Relaxed structures: Ge0.875Sn0.125/Ge0.9375Sn0.0625 on Ge(001)

Each layer is strained to the substrate's lattice, and an alloy is one quasirandom cell.

A superlattice of the two layers (Ge89Sn7), relaxed in r2SCAN:
96
Lattice="7.9903 0 0 0 7.9903 0 0 0 34.8335" pbc="T T T"
Ge 4.017 3.995 0.728
Ge 7.972 4.035 0.716
Ge 7.981 7.944 0.746
Ge 4.011 7.986 0.759
Ge 1.988 4.027 2.103
Ge 6.006 4.013 2.182
Ge 1.99 7.956 2.161
Ge 6.008 7.966 2.197
Ge 1.915 2.024 3.477
Ge 6.082 1.997 3.579
Ge 2.017 5.96 3.607
Ge 5.98 5.985 3.66
Ge 0.053 2.019 5.033
Sn 3.949 2.014 5.046
Ge 0.027 5.969 5.035
Ge 3.974 5.961 5.104
Ge 0.104 7.981 6.416
Ge 0.027 4.005 6.51
Ge 3.872 7.914 6.543
Ge 3.979 4.052 6.636
Sn 6.021 0.052 7.944
Ge 1.965 4.026 8.041
Ge 6.035 3.967 7.962
Ge 1.948 7.952 8.027
Ge 1.914 1.994 9.416
Ge 6.09 2.095 9.493
Ge 1.973 5.99 9.538
Sn 5.991 5.922 9.632
Ge 0.03 2.023 10.982
Sn 3.98 2.017 10.987
Ge 0.105 5.98 11.084
Ge 3.87 5.975 11.104
Ge 0.025 0.009 12.437
Ge 0.05 3.996 12.479
Ge 3.97 7.932 12.547
Ge 3.945 4.054 12.59
Ge 6.027 4.029 13.903
Ge 1.96 7.988 13.948
Ge 6.028 7.959 13.889
Ge 1.959 4.002 14.002
Ge 6.076 1.992 15.271
Ge 1.91 1.985 15.361
Ge 1.969 6.009 15.418
Ge 6.02 6.001 15.382
Sn 4.019 1.989 16.833
Ge 7.963 1.988 16.823
Ge 4.006 6.005 16.813
Ge 7.978 6.004 16.855
Ge 7.977 0.003 18.286
Ge 7.97 3.993 18.256
Ge 4.015 4.094 18.319
Ge 4.006 7.895 18.351
Ge 1.986 4.017 19.674
Ge 6.005 4.022 19.739
Ge 1.985 7.968 19.731
Ge 6.004 7.965 19.754
Ge 2.013 2.026 21.095
Ge 5.978 2.001 21.142
Ge 1.97 5.962 21.151
Ge 6.018 5.989 21.204
Ge 0.021 2.019 22.517
Ge 3.975 2.018 22.571
Ge 0.021 5.971 22.622
Ge 3.972 5.969 22.576
Ge 0.083 0.039 23.936
Ge 3.906 -0.001 23.96
Ge 0.004 3.954 24.025
Ge 3.994 3.992 24.05
Ge 1.978 0.027 25.452
Sn 6.004 0.022 25.471
Ge 1.982 3.972 25.467
Ge 6.011 3.962 25.477
Ge 1.915 5.996 26.842
Ge 1.999 2.001 26.938
Ge 6.089 5.897 26.936
Ge 5.988 2.082 27.033
Ge 0.023 2.017 28.408
Ge 3.971 2.023 28.421
Ge 0.031 5.971 28.398
Sn 3.976 5.976 28.405
Ge 0.008 0.001 29.817
Ge 3.994 0.092 29.9
Ge 3.967 3.909 29.947
Ge 0.034 3.992 29.863
Ge 1.984 0.022 31.294
Ge 6.013 0.024 31.275
Ge 6.012 3.971 31.29
Ge 1.982 3.971 31.352
Ge 6.025 1.99 32.738
Ge 2.008 6.005 32.717
Ge 5.985 5.999 32.675
Ge 1.972 1.981 32.774
Ge 4.013 6.002 34.142
Ge 7.976 6.001 34.098
Ge 4.011 1.985 34.151
Ge 7.981 1.985 34.206
